Relaxed surfaces of AlGe3C3N (Pm)

Miller indices refer to the conventional cell with roughly a = 5.2 Å, b = 3.2 Å, c = 5.6 Å, beta = 90.0°. A slab's termination, or an adsorbate's site, needn't be the most stable one. Unless it was free, the lattice is the bulk crystal's, which may come from another functional.

A (001) slab (3 Al, 9 C, 9 Ge and 3 N atoms), relaxed in r2SCAN with the first 8 atoms held:
24
Lattice="3.2001 0 0 0 5.2478 0 0 0 28.7319" pbc="T T F"
N 1.6 0.628 12.507
Ge 1.6 2.6 12.518
C 0 3.229 13.423
Al 0 5.247 13.419
C 0 0.646 15.316
Ge 0 2.608 15.285
C 1.6 3.263 16.225
Ge 1.6 5.238 16.203
N 1.6 0.681 7.119
Ge 1.6 2.451 7.186
Al 0 0.02 7.819
C 0 3.279 7.803
C 0 0.638 9.775
Ge 0 2.584 9.759
Ge 1.6 0.002 10.657
C 1.6 3.271 10.656
N 1.6 0.633 18.047
Ge 1.6 2.614 18.085
C 0 3.233 18.966
Al 0 5.245 18.953
C 0 0.724 20.878
Ge 0 2.667 20.918
Ge 1.6 5.162 21.521
C 1.6 3.357 21.658

A (101) slab (3 Al, 9 C, 9 Ge and 3 N atoms), relaxed in r2SCAN with the first 8 atoms held:
24
Lattice="3.2001 0 0 0 7.631 0 0 0 24.5368" pbc="T T F"
Ge 0 4.457 10.775
N 1.6 1.089 11.242
Al 0 7.626 11.411
C 1.6 4.224 11.896
Ge 1.6 2.435 12.683
C 0 6.691 13.184
Ge 1.6 5.596 13.317
C 0 2.21 13.762
Ge 0 1.46 7.162
N 1.6 5.04 7.558
Al 0 4.203 7.715
C 1.6 0.649 8.033
Ge 1.6 6.451 8.804
C 0 3.028 9.382
Ge 1.6 1.963 9.548
C 0 6.26 9.939
Ge 0 0.394 14.703
N 1.6 4.674 14.918
Al 0 3.657 15.097
C 1.6 0.193 15.898
Ge 1.6 5.731 16.585
C 0 3.266 17.084
C 0 4.688 17.157
Ge 1.6 1.998 17.421

A (10-1) slab (6 Al, 18 C, 18 Ge and 6 N atoms), relaxed in r2SCAN with the first 20 atoms held:
48
Lattice="6.4002 0 0 0 7.6413 0 0 0 24.895" pbc="T T F"
Ge 1.6 6.055 10.316
Ge 4.8 6.055 10.316
C 0 1.814 10.77
C 3.2 1.814 10.77
Ge 1.6 2.903 10.935
Ge 4.8 2.903 10.935
C 0 6.249 11.402
C 3.2 6.249 11.402
Al 0 0.43 12.237
Al 3.2 0.43 12.237
C 1.6 3.789 12.677
C 4.8 3.789 12.677
Ge 0 4.921 12.848
Ge 3.2 4.921 12.848
N 1.6 0.659 13.32
N 4.8 0.659 13.32
Ge 1.6 2.446 14.125
Ge 4.8 2.446 14.125
C 0 5.846 14.579
C 3.2 5.846 14.579
C 0.007 5.383 6.972
C 3.193 5.383 6.972
Ge 1.6 6.234 7.301
Ge 4.8 6.217 7.303
C 4.133 2.287 7.916
C 5.468 2.287 7.916
Al 3.274 4.033 8.375
Al 6.327 4.033 8.375
C 1.6 7.509 8.794
C 4.8 7.324 8.899
Ge 3.276 0.87 9.019
Ge 6.324 0.87 9.019
N 1.6 4.205 9.449
N 4.8 4.329 9.596
Ge 1.6 6.894 14.741
Ge 4.8 6.892 14.744
C 0 2.62 15.221
C 3.2 2.62 15.221
Al 0 4.472 16.138
Al 3.2 4.472 16.138
Ge 0 1.157 16.416
Ge 3.2 1.157 16.416
C 1.6 0.147 16.6
C 4.8 0.148 16.599
N 1.6 4.714 17.014
N 4.8 4.714 17.015
Ge 1.6 6.2 18.103
Ge 4.8 6.2 18.103

A (011) slab (4 Al, 12 C, 12 Ge and 4 N atoms), relaxed in r2SCAN with the first 16 atoms held:
32
Lattice="5.2478 0 0 0.0075 6.404 0 0 0 23.1838" pbc="T T F"
C 3.256 1.63 9.748
Ge 5.231 1.612 9.738
C 3.229 4.808 9.734
Al 5.247 4.804 9.732
C 0.638 0.043 10.68
Ge 2.601 0.017 10.665
N 0.628 3.215 10.662
Ge 2.6 3.225 10.668
C 3.256 0.031 12.52
Ge 5.231 0.013 12.509
C 3.229 3.209 12.506
Al 5.247 3.205 12.504
N 0.628 1.616 13.434
Ge 2.6 1.626 13.44
Ge 2.608 4.822 13.437
C 0.646 4.848 13.452
C 3.289 6.398 6.952
C 3.338 3.234 7.12
Ge 5.145 3.211 7.176
Al 5.153 6.391 7.163
Ge 2.663 1.573 7.784
Ge 2.658 4.861 7.814
C 0.709 1.629 7.88
N 0.677 4.808 7.879
Al 0.042 1.618 15.331
C 3.302 1.616 15.342
Ge 0.051 4.821 15.339
C 3.339 4.838 15.374
N 0.72 0.027 16.04
Ge 2.496 0.028 15.968
Ge 2.494 3.227 16.038
C 0.7 3.238 16.141

A (010) slab (8 Al, 24 C, 24 Ge and 8 N atoms), relaxed in r2SCAN:
64
Lattice="5.2478 0 0 0.015 11.0943 0 0 0 26.7205" pbc="T T F"
C 3.333 8.363 6.938
N 0.727 10.101 7.087
Ge 5.138 8.475 7.196
Ge 2.525 10.014 7.177
Al 0.013 0.085 8.494
C 3.265 0.067 8.488
Ge 2.648 7.281 8.459
C 0.692 7.372 8.515
C 0.67 1.884 8.639
C 3.264 5.496 8.554
Ge 2.473 1.814 8.763
Al 5.132 5.598 8.772
Ge 2.62 4.673 10.126
C 3.259 8.348 10.105
N 0.636 10.182 10.136
C 3.283 2.834 10.182
Ge 5.247 2.808 10.152
N 0.646 4.642 10.209
Ge 5.235 8.345 10.151
Ge 2.596 10.181 10.152
C 3.224 0.024 11.727
Al 5.244 0.022 11.733
C 0.649 7.442 11.736
Ge 2.615 7.411 11.731
C 0.634 1.919 11.788
Ge 2.592 1.888 11.785
Al 5.242 5.547 11.799
C 3.225 5.55 11.785
Ge 5.238 8.346 13.335
C 3.263 8.367 13.333
N 0.634 10.194 13.325
Ge 2.603 10.207 13.337
C 3.255 2.82 13.388
Ge 5.23 2.798 13.386
N 0.626 4.646 13.396
Ge 2.596 4.659 13.384
C 3.218 0.003 14.935
Al 5.235 0 14.921
Ge 2.599 7.435 14.935
C 0.641 7.466 14.933
C 0.641 1.895 14.984
Ge 2.608 1.864 14.99
C 3.232 5.571 14.993
Al 5.251 5.569 14.988
C 3.291 8.381 16.539
N 0.654 10.189 16.511
C 3.252 2.801 16.616
Ge 5.227 2.798 16.569
N 0.628 4.635 16.585
Ge 2.588 4.634 16.568
Ge 5.254 8.355 16.568
Ge 2.628 10.22 16.594
Al 5.125 0.051 17.949
Ge 2.48 7.361 17.958
C 0.678 7.431 18.081
C 0.684 1.824 18.206
Al 0.02 5.632 18.227
C 3.273 5.614 18.232
C 3.271 11.043 18.167
Ge 2.64 1.733 18.262
Ge 5.131 2.928 19.524
Ge 2.518 4.467 19.543
N 0.72 4.554 19.634
C 3.325 2.816 19.783
